Relaxed structures: Fm-3m LaS(100) on P63mc MoN(10-10)

2 cells of LaS(100) on 1 of MoN(10-10), with [010] along [0001]; the film is strained by −2.3% and −3.9% in the plane and +1.0% along its normal. The learned potential PET-MAD placed the film on the substrate, for up to three pairs of terminations. DFT then relaxed up to 6 Å on each side of the interface, with the rest of the substrate held and the rest of the film rigid, and the same atoms of each slab alone.

The interface (8 La, 24 Mo, 24 N and 8 S atoms), relaxed in r2SCAN+rVV10:
64
Lattice="5.6371 0 0 0 5.7333 0 0 0 38.4" pbc="T T F"
N 4.26 2.861 6.645
N 4.222 5.728 6.634
Mo 5.546 1.385 7.386
Mo 2.896 1.468 7.398
Mo 2.896 4.26 7.398
Mo 5.545 4.346 7.385
N 1.39 2.864 7.862
N 1.437 5.729 7.867
N 4.235 1.429 8.948
N 4.244 4.292 8.948
Mo 2.782 2.87 9.646
Mo 0.046 0.001 9.68
Mo 2.799 5.723 9.683
Mo 0.021 2.856 9.761
N 1.449 1.425 10.552
N 1.438 4.301 10.552
N 4.111 2.866 11.375
N 4.286 5.732 11.362
Mo 0.01 1.549 12.157
Mo 0.01 4.184 12.157
Mo 2.828 1.318 12.291
Mo 2.828 4.416 12.291
N 1.278 0 13.052
N 1.456 2.867 13.053
N 4.275 1.435 13.88
N 4.275 4.299 13.88
Mo 2.828 0 14.573
Mo 2.793 2.867 14.707
Mo 5.612 2.867 14.707
Mo 0.01 0 14.84
N 1.469 1.436 15.541
N 1.436 4.295 15.532
N 4.27 2.843 16.359
N 4.102 5.712 16.358
Mo 5.632 1.331 17.113
Mo 2.826 4.169 17.21
Mo 0.01 4.38 17.156
Mo 2.829 1.486 17.278
N 1.267 2.851 18.04
N 1.478 5.713 18.011
N 4.327 1.463 18.854
N 4.179 4.316 18.854
Mo 2.851 2.791 19.5
Mo 5.627 5.587 19.544
Mo 2.789 0.213 19.629
Mo 0.065 3.088 19.752
N 1.391 1.501 20.549
N 1.51 4.377 20.585
La 0.259 0.235 22.455
La 2.702 3.121 22.46
S 3.045 0.239 23.213
S 5.546 3.092 23.187
S 0.091 0.206 25.931
S 2.871 3.075 25.93
La 2.909 0.208 26.048
La 0.053 3.072 26.041
La 0.072 0.206 28.981
S 2.89 0.206 28.975
S 0.071 3.073 28.975
La 2.891 3.072 28.981
La 2.889 0.207 31.811
La 0.071 3.074 31.811
S 0.071 0.207 32.081
S 2.889 3.074 32.081

The strained slab of Fm-3m LaS(100) alone (8 La and 8 S atoms), relaxed in r2SCAN+rVV10:
16
Lattice="5.6371 0 0 0 5.7333 0 0 0 22.4" pbc="T T F"
S 2.902 0.116 6.643
S 0.084 2.982 6.642
La 0.084 0.116 6.918
La 2.902 2.982 6.918
La 2.903 0.114 9.701
La 0.084 2.981 9.701
S 0.085 0.114 9.754
S 2.904 2.98 9.754
La 0.086 0.112 12.669
S 2.903 0.112 12.664
S 0.085 2.979 12.664
La 2.905 2.978 12.669
La 2.903 0.113 15.5
La 0.085 2.98 15.5
S 0.085 0.113 15.77
S 2.903 2.98 15.77

The interface (8 La, 24 Mo, 24 N and 8 S atoms), relaxed in r2SCAN+rVV10:
64
Lattice="5.6371 0 0 0 5.7333 0 0 0 38.4" pbc="T T F"
N 4.214 1.425 6.534
N 4.211 4.296 6.535
Mo 2.943 5.731 7.237
Mo 2.887 2.859 7.321
Mo 5.54 2.867 7.27
Mo 5.578 5.729 7.321
N 1.407 4.297 7.748
N 1.404 1.426 7.751
N 4.151 5.726 8.838
N 4.276 2.859 8.851
Mo 0.027 1.347 9.573
Mo 2.785 1.515 9.632
Mo 2.787 4.21 9.633
Mo 0.027 4.372 9.571
N 1.301 2.862 10.444
N 1.45 5.728 10.445
N 4.258 1.433 11.261
N 4.256 4.3 11.261
Mo 2.828 2.867 11.983
Mo 2.793 0 12.117
Mo 5.612 0 12.117
Mo 0.01 2.867 12.25
N 1.456 1.432 12.943
N 1.456 4.301 12.943
N 4.275 0 13.77
N 4.097 2.867 13.772
Mo 0.01 1.549 14.532
Mo 0.01 4.184 14.532
Mo 2.828 1.318 14.666
Mo 2.828 4.416 14.666
N 1.284 0 15.428
N 1.467 2.866 15.431
N 4.235 1.436 16.252
N 4.307 4.295 16.251
Mo 2.841 5.694 16.972
Mo 5.623 2.802 17.077
Mo 2.803 2.931 17.091
Mo 0.009 0.035 17.2
N 1.516 1.436 17.929
N 1.37 4.299 17.905
N 4.127 0.038 18.737
N 4.292 2.895 18.754
Mo 5.61 1.358 19.396
Mo 2.839 4.16 19.453
Mo 0.034 4.52 19.52
Mo 2.767 1.671 19.621
N 1.442 0.077 20.445
N 1.317 2.95 20.476
La 0.131 1.695 22.355
La 2.581 4.545 22.354
S 2.917 1.67 23.127
S 5.435 4.548 23.141
S 5.604 1.651 25.877
S 2.748 4.516 25.877
La 2.785 1.65 25.971
La 5.568 4.518 25.975
S 2.765 1.649 28.914
La 5.585 1.649 28.92
La 2.767 4.516 28.92
S 5.584 4.516 28.914
La 2.765 1.65 31.75
La 5.584 4.517 31.75
S 5.584 1.651 32.02
S 2.765 4.517 32.02
